Relaxed structures from a DFT study of these cases:
- an N vacancy with added 2 H near the interface of SiO2 on GaN(1-100)
- an N vacancy near the interface of SiO2 on GaN(1-100)

They can include metastable forms and reference structures, such as a clean host or a free molecule. Learned potentials proposed many of the starting structures, and made any amorphous part.

A periodic cell (Ga80H6N79O70Si35, charge +3), relaxed in HSE06:
270
Lattice="12.7344 0 0 0 10.3688 0 -0.7418 0.9081 25.2844" pbc="T T T"
N 10.836 4.713 0.522
Ga 10.856 2.736 0.611
Ga 1.358 2.796 0.64
N 4.535 4.837 0.618
Ga 10.891 7.943 0.64
Ga 1.354 8.045 0.603
N 10.811 9.896 0.635
N 1.423 10.03 0.579
N 7.671 4.624 0.724
N 1.344 4.752 0.658
Ga 7.694 8.02 0.667
Ga 4.551 2.882 0.768
Ga 4.508 8.059 0.761
N 4.58 10.014 0.798
Ga 7.687 2.702 0.917
N 7.656 9.983 0.887
Ga 12.481 0.247 1.461
Ga 12.447 5.438 1.482
N 12.476 2.194 1.561
Ga 6.118 5.436 1.638
Ga 9.278 5.38 1.577
Ga 2.926 5.485 1.559
N 9.293 7.325 1.613
N 12.508 7.388 1.584
Ga 9.298 0.22 1.694
Ga 2.947 0.291 1.65
N 2.936 2.241 1.652
N 9.35 2.162 1.725
N 2.887 7.425 1.654
N 6.112 7.377 1.659
Ga 6.103 0.275 1.797
N 6.067 2.212 1.811
Ga 12.47 2.841 3.386
N 2.928 4.826 3.417
N 9.29 4.791 3.443
N 12.464 4.802 3.361
Ga 9.29 7.995 3.428
Ga 12.486 8.031 3.395
N 12.481 9.993 3.358
Ga 9.317 2.84 3.502
Ga 2.923 2.872 3.459
N 6.102 4.817 3.488
Ga 2.905 8.043 3.461
Ga 6.109 8.019 3.477
N 9.298 9.949 3.509
N 2.923 10.001 3.473
Ga 6.101 2.87 3.571
N 6.101 9.966 3.582
Ga 1.312 0.275 4.319
Ga 10.911 0.252 4.329
Ga 10.896 5.444 4.316
Ga 1.316 5.454 4.304
N 10.899 7.391 4.348
Ga 4.497 0.273 4.409
Ga 7.714 0.253 4.41
N 1.317 2.228 4.36
N 4.489 2.225 4.438
N 7.72 2.21 4.438
N 10.916 2.205 4.392
Ga 7.708 5.447 4.372
Ga 4.499 5.465 4.367
N 1.318 7.403 4.38
N 4.5 7.408 4.401
N 7.704 7.389 4.4
Ga 1.325 2.874 6.172
Ga 4.509 2.877 6.231
Ga 7.708 2.868 6.236
Ga 10.888 2.867 6.192
N 1.328 4.827 6.181
N 4.511 4.828 6.231
N 7.7 4.819 6.235
N 10.882 4.819 6.191
Ga 7.689 8.046 6.21
Ga 10.874 8.049 6.151
Ga 1.336 8.056 6.183
Ga 4.51 8.053 6.214
N 1.324 10.011 6.187
N 4.506 10.002 6.244
N 10.887 10.001 6.194
N 7.696 9.996 6.252
Ga 2.914 0.287 7.091
Ga 6.098 0.278 7.124
Ga 9.295 0.283 7.09
Ga 12.472 0.289 7.068
N 2.907 2.239 7.131
N 12.474 2.238 7.128
Ga 2.912 5.477 7.101
Ga 6.105 5.469 7.126
Ga 9.299 5.466 7.102
Ga 12.473 5.464 7.073
N 9.296 7.415 7.117
N 12.464 7.412 7.09
N 6.111 2.236 7.16
N 9.305 2.236 7.164
N 2.918 7.427 7.157
N 6.095 7.418 7.173
Ga 2.939 2.898 8.923
Ga 12.464 2.905 8.918
Ga 9.273 8.074 8.916
Ga 12.432 8.069 8.862
N 2.93 10.028 8.949
N 12.464 10.027 8.94
Ga 6.115 2.89 8.963
Ga 9.279 2.894 8.969
N 2.916 4.849 8.973
N 6.108 4.845 9.003
N 9.299 4.842 8.988
N -0.263 4.851 8.963
Ga 2.937 8.083 8.973
Ga 6.086 8.067 8.99
N 6.091 10.014 8.974
N 9.268 10.029 8.951
N 1.322 2.269 9.838
Ga 1.327 5.515 9.841
Ga 10.894 5.498 9.842
N 1.322 7.451 9.84
Ga 1.353 10.69 9.77
Ga 7.671 10.687 9.843
Ga 10.853 10.687 9.775
N 4.524 2.239 9.873
N 7.696 2.277 9.95
N 10.889 2.269 9.909
Ga 4.503 5.491 9.882
Ga 7.705 5.479 9.874
N 7.712 7.425 9.887
N 10.854 7.44 9.86
Ga 4.51 10.647 9.879
N 4.484 7.441 10.003
Ga 0.716 8.19 11.474
Ga 1.407 2.959 11.595
N 1.318 10.029 11.647
Ga 4.547 2.883 11.663
Ga 10.849 2.92 11.707
N 4.525 4.849 11.716
N 1.344 4.937 11.728
Ga 7.751 8.124 11.656
Ga 10.996 8.125 11.684
N 4.492 10 11.722
N 7.668 10.053 11.668
N 10.849 10.091 11.669
Ga 7.669 2.902 11.788
N 7.769 4.863 11.799
N 10.9 4.853 11.786
Ga 4.585 8.079 11.847
Ga -0.271 10.782 12.241
N 2.93 2.239 12.508
Ga 9.337 5.644 12.531
N -0.197 2.271 12.59
N 9.298 2.256 12.636
N 6.243 7.392 12.645
Ga 9.24 10.702 12.555
N 6.083 2.205 12.745
Ga -0.228 5.306 12.728
Ga 2.979 5.421 12.723
Ga 6.121 5.446 12.666
N 9.403 7.558 12.7
Ga 2.915 10.611 12.668
Ga 6.086 10.606 12.677
H 2.398 7.806 13.338
N 3.288 7.304 13.352
H 9.314 2.496 13.627
O 12.126 6.683 13.814
H 2.744 10.148 14.118
Si 2.893 2.818 14.156
O 2.662 4.395 14.182
O 5.967 4.479 14.191
O 6.051 9.587 14.193
O 9.189 9.945 14.171
Si 0.084 2.485 14.283
Si 6.378 8.03 14.292
Si 9.224 8.371 14.327
Si 5.776 2.906 14.362
O -0.07 4.142 14.407
O 1.562 2.1 14.769
O 4.285 2.401 14.81
O 7.853 7.715 14.872
H 0.559 4.56 15.019
O 11.712 1.643 15.062
O 5.364 7.057 15.094
Si 3.791 7.399 15.12
O 10.156 5.453 15.161
Si 11.298 6.663 15.199
O 10.46 8.028 15.282
O 6.685 2.279 15.497
O 3.762 8.877 15.775
O 2.889 6.386 15.983
O 8.168 4.124 16.433
O -0.408 6.577 16.399
Si 9.67 4.651 16.549
O 10.589 3.35 16.616
Si 11.463 2.018 16.651
Si 7.417 2.739 16.86
O 8.358 1.466 17.084
O 0.164 2.435 17.23
O 10.798 0.802 17.437
Si 3.931 9.125 17.393
O 0.488 8.885 17.502
Si 2.852 6.338 17.642
O 2.769 10.204 17.699
O 9.893 5.614 17.784
Si 0.059 7.342 17.766
O 3.704 7.647 18.041
O 5.314 9.612 18.061
Si 9.364 0.944 18.214
O 6.558 3.023 18.176
O 3.495 4.984 18.198
O 1.336 6.44 18.176
Si 1.417 9.797 18.492
Si 0.511 2.311 18.825
O 11.566 7.34 18.786
O 8.914 9.912 18.791
O 0.73 0.741 19.083
O 1.782 3.206 19.093
Si 10.228 6.492 19.105
O 9.482 2.125 19.311
O 4.312 2.758 19.363
Si 3.188 3.893 19.374
O 8.941 7.407 19.373
Si 5.886 2.523 19.572
O 11.999 2.854 19.675
O 1.833 8.826 19.68
Si 5.638 9.816 19.67
O 6.149 0.966 19.834
Si 8.511 8.851 19.944
O 6.899 8.9 20.138
Si 10.677 2.278 20.411
O 10.585 5.573 20.361
O 4.274 9.562 20.525
O 3.145 4.592 20.814
O 11.009 0.79 20.88
O 6.463 3.306 20.859
O 3.402 7.171 20.912
Si 2.925 8.691 20.859
O 5.517 5.702 21.211
O 8.239 5.151 21.313
O 9.388 9.139 21.275
O 10.174 3.3 21.541
Si 3.922 5.802 21.531
Si 6.721 4.696 21.635
Si 9.814 4.877 21.592
O 12.027 8.894 21.829
Si 10.732 9.877 21.823
O 2.044 9.066 22.139
Si 0.574 9.221 22.805
O 10.355 5.502 22.993
O 3.508 5.744 23.1
O 0.311 10.813 23.092
O 6.649 4.678 23.251
O 10.527 10.481 23.296
O 2.599 0.891 23.818
O 8.185 11.032 23.812
O 5.396 11.069 23.866
O 8.254 6.606 23.977
O 5.605 6.849 24.146
Si 1.062 1.269 24.23
Si 9.845 6.425 24.22
O 0.545 8.381 24.174
Si 9.706 1.053 24.278
O 0.73 2.826 24.336
Si 6.869 5.884 24.288
O 10.025 2.618 24.383
Si 4.014 6.614 24.353
O 10.426 7.891 24.387
H 7.017 8.743 24.439
Si 6.829 1.157 24.524
Si 3.999 1.304 24.471
O 4.046 2.895 24.52
O 3.427 8.081 24.495
O 6.93 2.725 24.656
H 0.62 6.018 24.984

A periodic cell (Ga80H6N79O70Si35, charge +2, net moment 1 μB), relaxed in HSE06:
270
Lattice="12.7344 0 0 0 10.3688 0 -0.7418 0.9081 25.2844" pbc="T T T"
N 10.877 4.69 0.474
Ga 10.891 2.714 0.609
Ga 1.392 2.778 0.649
N 1.381 4.733 0.649
N 4.571 4.817 0.603
Ga 10.925 7.922 0.637
Ga 1.389 8.028 0.607
N 10.84 9.878 0.632
N 1.453 10.015 0.581
N 7.709 4.608 0.707
Ga 7.733 7.999 0.68
Ga 4.585 2.861 0.771
Ga 4.541 8.036 0.762
N 4.611 9.993 0.798
Ga 7.722 2.684 0.921
N 7.688 9.962 0.889
Ga 12.513 0.228 1.476
Ga 12.483 5.416 1.475
N 2.97 2.221 1.649
N 12.507 2.177 1.557
Ga 6.154 5.417 1.635
Ga 9.323 5.36 1.567
Ga 2.961 5.465 1.56
N 9.338 7.305 1.615
N 2.921 7.406 1.65
N 12.54 7.369 1.574
Ga 9.332 0.201 1.706
Ga 2.979 0.271 1.661
N 9.386 2.145 1.719
N 6.147 7.358 1.657
Ga 6.135 0.255 1.807
N 6.102 2.194 1.806
N 12.498 4.784 3.342
Ga 12.504 2.821 3.392
N 2.963 4.807 3.404
N 9.335 4.772 3.423
Ga 9.34 7.975 3.445
Ga 12.521 8.01 3.403
N 12.516 9.972 3.356
Ga 9.357 2.819 3.506
Ga 2.957 2.851 3.465
N 6.142 4.798 3.473
Ga 2.937 8.023 3.47
Ga 6.148 8 3.488
N 9.34 9.93 3.51
N 2.956 9.98 3.473
Ga 6.137 2.849 3.575
N 6.138 9.948 3.584
Ga 1.344 0.253 4.337
Ga 1.349 5.433 4.305
Ga 10.938 5.425 4.322
Ga 7.755 0.232 4.423
Ga 10.952 0.229 4.352
Ga 4.529 0.251 4.422
N 1.351 2.208 4.353
N 4.525 2.205 4.428
N 7.759 2.19 4.427
N 10.953 2.185 4.39
Ga 4.535 5.445 4.362
Ga 7.752 5.427 4.364
N 1.348 7.384 4.383
N 4.535 7.39 4.395
N 7.749 7.371 4.396
N 10.946 7.374 4.368
Ga 1.355 2.849 6.179
Ga 7.75 2.845 6.237
Ga 10.931 2.844 6.203
Ga 4.541 2.854 6.233
N 1.359 4.805 6.162
N 4.549 4.807 6.204
N 7.746 4.799 6.21
N 10.927 4.8 6.179
Ga 1.36 8.034 6.207
Ga 4.541 8.034 6.222
Ga 7.745 8.028 6.22
Ga 10.941 8.027 6.198
N 1.356 9.988 6.185
N 4.536 9.982 6.247
N 10.936 9.979 6.202
N 7.745 9.977 6.255
Ga 2.936 0.263 7.118
Ga 6.137 0.257 7.125
Ga 9.349 0.259 7.119
Ga 12.517 0.258 7.115
N 2.941 2.216 7.117
N 6.148 2.214 7.14
N 12.511 2.212 7.126
Ga 6.146 5.448 7.099
Ga 9.343 5.444 7.1
Ga 12.514 5.449 7.09
Ga 2.946 5.452 7.087
N 6.14 7.398 7.147
N 9.349 7.395 7.131
N 9.343 2.215 7.155
N 2.947 7.402 7.152
N 12.521 7.399 7.169
Ga -0.227 2.864 8.935
Ga 2.952 2.863 8.926
N -0.22 4.824 8.947
N 2.954 4.82 8.928
Ga 9.353 8.061 8.942
Ga 6.146 2.865 8.953
Ga 9.328 2.863 8.975
N 6.149 4.82 8.951
N 9.338 4.818 8.96
Ga -0.195 8.054 9.002
Ga 2.952 8.062 8.98
Ga 6.129 8.051 8.968
N -0.221 9.999 8.961
N 2.942 10.005 8.956
N 6.131 9.997 8.963
N 9.336 10.011 8.969
N 1.36 2.213 9.831
N 4.554 2.222 9.849
Ga 1.378 5.497 9.83
Ga 4.544 5.473 9.828
Ga 7.735 5.45 9.834
Ga 10.935 5.472 9.835
Ga 7.72 10.662 9.836
N 10.921 2.241 9.902
N 7.726 2.251 9.929
N 4.532 7.424 9.936
N 7.762 7.401 9.861
N 10.922 7.418 9.924
Ga 1.362 10.62 9.892
Ga 4.529 10.632 9.864
Ga 10.938 10.65 9.866
N 1.403 7.439 9.992
Ga 1.375 2.913 11.594
Ga 4.54 2.881 11.64
N 4.56 4.839 11.643
N 1.381 4.875 11.644
Ga 7.734 8.108 11.626
Ga 10.929 2.885 11.714
N 7.756 4.826 11.74
N 10.902 4.855 11.731
Ga 10.968 8.102 11.733
N 1.361 9.984 11.73
N 4.503 10.01 11.695
N 7.699 10.033 11.66
N 10.938 10.015 11.708
Ga 7.693 2.862 11.774
Ga 4.532 8.077 11.774
Ga 1.427 8.07 11.881
Ga 9.326 5.599 12.42
N 2.938 2.282 12.51
O -0.216 7.313 12.531
Ga 9.314 10.639 12.542
N 9.328 2.208 12.604
N -0.187 2.283 12.583
Ga -0.184 5.413 12.606
Ga 6.112 5.431 12.614
Ga 2.977 5.46 12.586
N 6.206 7.382 12.557
Ga 6.093 10.596 12.638
N 6.089 2.194 12.728
N 9.358 7.487 12.738
Ga 2.932 10.667 12.688
Ga -0.207 10.624 12.752
N 3.029 7.415 13.032
H 9.364 2.443 13.594
Si 2.894 2.946 14.137
O 2.922 4.532 14.112
Si 0.016 2.903 14.203
O -0.192 4.495 14.184
O 6.089 4.472 14.162
Si 6.223 7.997 14.197
O 5.997 9.573 14.155
O 9.119 9.859 14.161
H 2.866 10.354 14.181
Si 5.769 2.916 14.326
Si 9.053 8.289 14.312
O 1.478 2.443 14.759
O 4.279 2.452 14.809
O 5.072 7.064 14.848
Si 3.502 7.509 14.825
O 7.668 7.64 14.848
H 0.772 8.336 14.812
H 1.06 9.022 14.868
O 11.602 2.139 15.082
O 10.112 5.311 15.264
O 10.152 7.938 15.449
O 6.681 2.285 15.481
O 3.651 8.921 15.651
O 2.657 6.524 15.804
Si 10.727 6.612 16.044
O 12.244 6.814 16.394
O 8.132 4.08 16.619
Si 9.627 4.517 16.625
Si 11.505 2.11 16.687
Si 7.313 2.678 16.891
O 10.646 3.433 17.108
O 8.255 1.421 17.156
O 10.757 0.835 17.316
O 0.226 2.304 17.299
Si 3.917 9.098 17.256
Si 2.802 6.354 17.43
O 9.983 5.954 17.509
O 0.457 9.014 17.597
O 2.807 10.202 17.681
Si 0.1 7.458 17.788
O 3.707 7.61 17.885
O 3.426 4.978 17.992
O 5.305 9.564 17.965
O 1.33 6.491 18.108
Si 9.377 0.925 18.179
O 6.429 3.053 18.157
Si 1.498 9.843 18.546
O 11.61 7.383 18.848
O 9.014 9.86 18.757
Si 0.555 2.304 18.888
O 1.727 3.327 19.116
Si 10.263 6.573 19.128
O 0.906 0.778 19.253
O 9.49 2.062 19.324
Si 3.151 4.007 19.28
O 4.241 2.837 19.402
O 8.934 7.395 19.388
Si 5.807 2.542 19.565
Si 5.618 9.833 19.562
O 6.114 0.983 19.719
O 12.009 2.811 19.711
O 1.904 8.778 19.66
Si 8.51 8.874 19.931
O 6.9 8.943 20.061
O 10.518 5.429 20.186
Si 10.685 2.227 20.417
O 4.275 9.666 20.463
O 3.115 4.798 20.671
O 6.449 3.258 20.861
Si 2.977 8.755 20.864
O 11.024 11.112 20.881
O 3.59 7.303 21.005
O 5.553 5.668 21.185
O 8.239 5.101 21.273
O 9.387 9.116 21.269
O 10.179 3.263 21.54
Si 9.809 4.832 21.543
Si 3.97 5.856 21.514
Si 6.725 4.648 21.632
O 12.041 8.87 21.837
Si 10.739 9.844 21.836
O 2.053 9.119 22.114
Si 0.592 9.229 22.807
O 10.387 5.548 22.881
O 3.541 5.719 23.075
O 0.317 10.815 23.1
O 6.671 4.642 23.241
O 10.536 10.456 23.297
O 2.621 0.875 23.819
O 8.207 11.017 23.809
O 8.285 6.558 23.924
O 5.421 11.051 23.867
O 5.637 6.819 24.113
Si 1.086 1.258 24.24
Si 9.877 6.407 24.177
O 0.583 8.378 24.165
Si 9.726 1.036 24.287
O 0.759 2.817 24.335
Si 6.899 5.855 24.275
Si 4.046 6.589 24.34
O 10.052 2.601 24.37
O 10.439 7.88 24.361
Si 6.853 1.138 24.532
Si 4.023 1.284 24.477
O 4.071 2.876 24.516
O 3.466 8.06 24.484
H 7.065 8.705 24.451
O 6.958 2.706 24.657
H 0.66 5.993 24.974

A periodic cell (Ga80H6N79O70Si35, charge +1), relaxed in HSE06:
270
Lattice="12.7344 0 0 0 10.3688 0 -0.7418 0.9081 25.2844" pbc="T T T"
N 10.87 4.71 0.524
Ga 10.892 2.735 0.628
N 4.567 4.832 0.597
Ga 10.926 7.94 0.647
Ga 1.388 8.046 0.603
N 1.455 10.032 0.584
Ga 1.393 2.795 0.653
N 7.706 4.622 0.717
N 1.377 4.75 0.655
Ga 7.736 8.017 0.68
N 10.842 9.896 0.651
Ga 4.587 2.878 0.771
Ga 4.542 8.05 0.757
N 4.615 10.008 0.801
Ga 7.724 2.701 0.928
N 7.691 9.981 0.895
Ga 12.516 0.245 1.482
Ga 12.483 5.436 1.49
N 12.511 2.193 1.567
Ga 6.151 5.434 1.631
Ga 9.314 5.379 1.584
Ga 2.962 5.482 1.557
N 9.334 7.324 1.624
N 2.921 7.423 1.648
N 12.544 7.388 1.583
Ga 9.333 0.219 1.715
Ga 2.982 0.287 1.661
N 2.973 2.238 1.653
N 9.385 2.161 1.732
N 6.148 7.375 1.654
Ga 6.137 0.272 1.808
N 6.101 2.21 1.81
Ga 12.509 2.838 3.4
N 2.967 4.824 3.404
N 9.335 4.789 3.438
N 12.503 4.8 3.356
Ga 12.526 8.028 3.408
N 12.521 9.99 3.362
Ga 9.359 2.837 3.516
Ga 2.962 2.868 3.467
N 6.145 4.815 3.472
Ga 2.942 8.039 3.468
Ga 6.153 8.016 3.483
Ga 9.343 7.992 3.451
N 9.343 9.946 3.518
N 2.962 9.997 3.473
Ga 6.141 2.867 3.577
N 6.144 9.964 3.586
Ga 1.351 0.27 4.339
Ga 1.355 5.45 4.311
Ga 10.941 5.442 4.331
Ga 7.759 0.249 4.428
Ga 10.957 0.246 4.357
Ga 4.536 0.268 4.421
N 1.357 2.224 4.356
N 4.53 2.221 4.43
N 7.761 2.206 4.434
N 10.957 2.202 4.395
Ga 7.752 5.444 4.372
Ga 4.541 5.462 4.362
N 1.355 7.4 4.382
N 4.541 7.406 4.389
N 7.751 7.387 4.397
N 10.95 7.39 4.37
Ga 1.363 2.864 6.184
Ga 4.55 2.87 6.236
Ga 7.757 2.86 6.245
Ga 10.937 2.859 6.21
N 1.367 4.82 6.165
N 4.56 4.822 6.204
N 7.752 4.813 6.215
N 10.932 4.815 6.185
Ga 1.369 8.049 6.205
Ga 4.554 8.049 6.215
Ga 7.75 8.043 6.222
Ga 10.946 8.041 6.201
N 1.364 10.004 6.185
N 4.547 9.998 6.242
N 10.942 9.994 6.204
N 7.754 9.992 6.257
Ga 2.947 0.279 7.113
Ga 6.146 0.271 7.129
Ga 9.357 0.273 7.127
Ga 12.523 0.271 7.118
N 2.95 2.231 7.115
N 6.155 2.228 7.144
N 12.518 2.226 7.127
Ga 2.957 5.465 7.088
Ga 6.155 5.462 7.109
Ga 9.348 5.458 7.11
Ga 12.521 5.464 7.095
N 2.962 7.415 7.133
N 6.148 7.412 7.146
N 9.353 7.409 7.128
N 9.35 2.229 7.16
N -0.206 7.413 7.161
Ga -0.221 2.878 8.939
Ga 2.965 2.876 8.928
N -0.214 4.838 8.947
N 2.97 4.831 8.924
Ga 9.356 8.072 8.942
N 2.958 10.018 8.942
Ga 6.159 2.877 8.961
Ga 9.338 2.874 8.986
N 6.163 4.832 8.957
N 9.345 4.828 8.965
Ga -0.184 8.062 8.998
Ga 2.979 8.075 8.957
Ga 6.144 8.062 8.974
N -0.213 10.009 8.956
N 6.144 10.008 8.96
N 9.346 10.024 8.971
N 1.37 2.227 9.822
N 4.565 2.232 9.847
Ga 1.391 5.505 9.828
Ga 4.557 5.483 9.834
Ga 10.941 5.481 9.848
Ga 7.73 10.671 9.844
N 7.736 2.261 9.935
N 10.932 2.251 9.906
Ga 7.748 5.46 9.856
N 1.437 7.448 9.94
N 4.546 7.434 9.929
N 7.77 7.411 9.866
N 10.923 7.428 9.903
Ga 1.377 10.636 9.876
Ga 4.542 10.643 9.862
Ga 10.949 10.659 9.876
Ga 1.381 2.907 11.596
Ga 4.554 2.888 11.644
N 4.572 4.846 11.645
N 1.391 4.869 11.634
Ga 7.749 8.108 11.644
Ga 10.945 2.882 11.731
N 10.911 4.855 11.735
Ga 10.968 8.111 11.715
N 1.381 10.005 11.696
N 4.516 10.014 11.683
N 7.71 10.036 11.658
N 10.954 10.026 11.711
Ga 7.707 2.869 11.79
N 7.773 4.833 11.757
Ga 1.48 8.096 11.815
Ga 4.548 8.08 11.776
O -0.149 7.332 12.342
N 2.95 2.285 12.5
Ga 9.343 5.604 12.468
N -0.172 2.235 12.584
N 9.341 2.211 12.613
Ga -0.171 5.426 12.601
Ga 6.122 5.428 12.635
Ga 2.982 5.46 12.587
N 6.21 7.381 12.56
Ga 6.104 10.598 12.637
Ga 9.324 10.641 12.555
N 6.097 2.192 12.723
N 9.358 7.506 12.738
Ga -0.179 10.599 12.725
Ga 2.946 10.672 12.677
N 3.031 7.422 13.013
H 9.376 2.452 13.603
H 11.625 6.673 13.972
Si 2.901 2.94 14.133
O 2.928 4.527 14.109
O 5.966 9.573 14.144
Si 0.031 2.863 14.207
O -0.148 4.455 14.154
O 6.084 4.452 14.169
Si 6.216 8.001 14.204
O 9.084 9.88 14.168
H -0.171 10.036 14.163
H 2.845 10.329 14.158
Si 5.777 2.893 14.338
Si 9.062 8.309 14.358
O 1.499 2.411 14.749
O 4.279 2.436 14.798
O 5.055 7.064 14.841
Si 3.486 7.516 14.821
O 7.658 7.659 14.85
O 11.619 2.116 15.078
O 10.078 5.329 15.298
Si 11.085 6.612 15.301
O 10.175 7.931 15.441
O 6.656 2.21 15.48
O 3.626 8.929 15.637
O 2.594 6.551 15.776
O 8.198 3.984 16.434
O 12.226 6.689 16.386
Si 11.498 2.155 16.69
Si 9.627 4.615 16.704
Si 7.374 2.66 16.844
O 10.665 3.469 17.075
O 8.251 1.363 17.16
O 10.778 0.863 17.331
O 0.237 2.339 17.289
Si 3.856 9.1 17.252
Si 2.705 6.368 17.413
O 0.379 8.953 17.58
O 2.719 10.181 17.654
Si -0.036 7.398 17.763
O 3.333 4.979 17.942
O 9.658 5.71 17.853
O 3.644 7.606 17.864
O 5.24 9.576 17.964
O 6.518 3.091 18.126
O 1.255 6.495 18.118
Si 9.391 0.915 18.184
Si 1.409 9.797 18.516
O 11.483 7.349 18.805
O 9.043 9.854 18.788
Si 0.542 2.288 18.879
O 0.817 0.739 19.218
O 1.762 3.242 19.175
Si 10.153 6.51 19.161
O 9.487 2.061 19.329
O 4.298 2.929 19.349
Si 3.138 4.026 19.253
Si 5.854 2.598 19.515
Si 5.588 9.877 19.548
O 8.889 7.406 19.56
O 6.086 1.028 19.677
O 12.01 2.83 19.706
O 1.873 8.774 19.655
Si 8.493 8.905 19.973
O 6.872 9.01 20.066
Si 10.683 2.252 20.412
O 10.59 5.546 20.366
O 4.239 9.721 20.452
O 3.114 4.852 20.631
O 6.479 3.286 20.841
Si 2.957 8.784 20.843
O 11.041 0.782 20.913
O 3.617 7.351 21.013
O 5.565 5.686 21.181
O 8.263 5.114 21.343
O 9.327 9.224 21.333
Si 3.981 5.888 21.487
O 10.181 3.27 21.552
Si 6.741 4.667 21.632
Si 9.839 4.848 21.604
Si 10.72 9.885 21.849
O 12.013 8.893 21.85
O 2.036 9.131 22.106
Si 0.576 9.245 22.797
O 10.394 5.483 23
O 3.555 5.74 23.056
O 0.323 10.835 23.101
O 6.642 4.662 23.249
O 10.56 10.478 23.333
O 2.627 0.888 23.824
O 8.217 11.036 23.823
O 5.429 11.067 23.875
O 8.285 6.575 23.957
O 5.639 6.847 24.135
Si 1.091 1.273 24.239
Si 9.875 6.41 24.221
O 0.577 8.399 24.164
Si 9.735 1.057 24.301
O 0.77 2.833 24.343
Si 6.895 5.869 24.28
Si 4.045 6.605 24.327
O 10.054 2.622 24.396
O 10.443 7.882 24.389
Si 6.861 1.157 24.537
Si 4.029 1.299 24.478
O 4.076 2.89 24.52
O 3.459 8.073 24.483
H 7.073 8.732 24.451
O 6.963 2.724 24.664
H 0.652 6.011 24.98
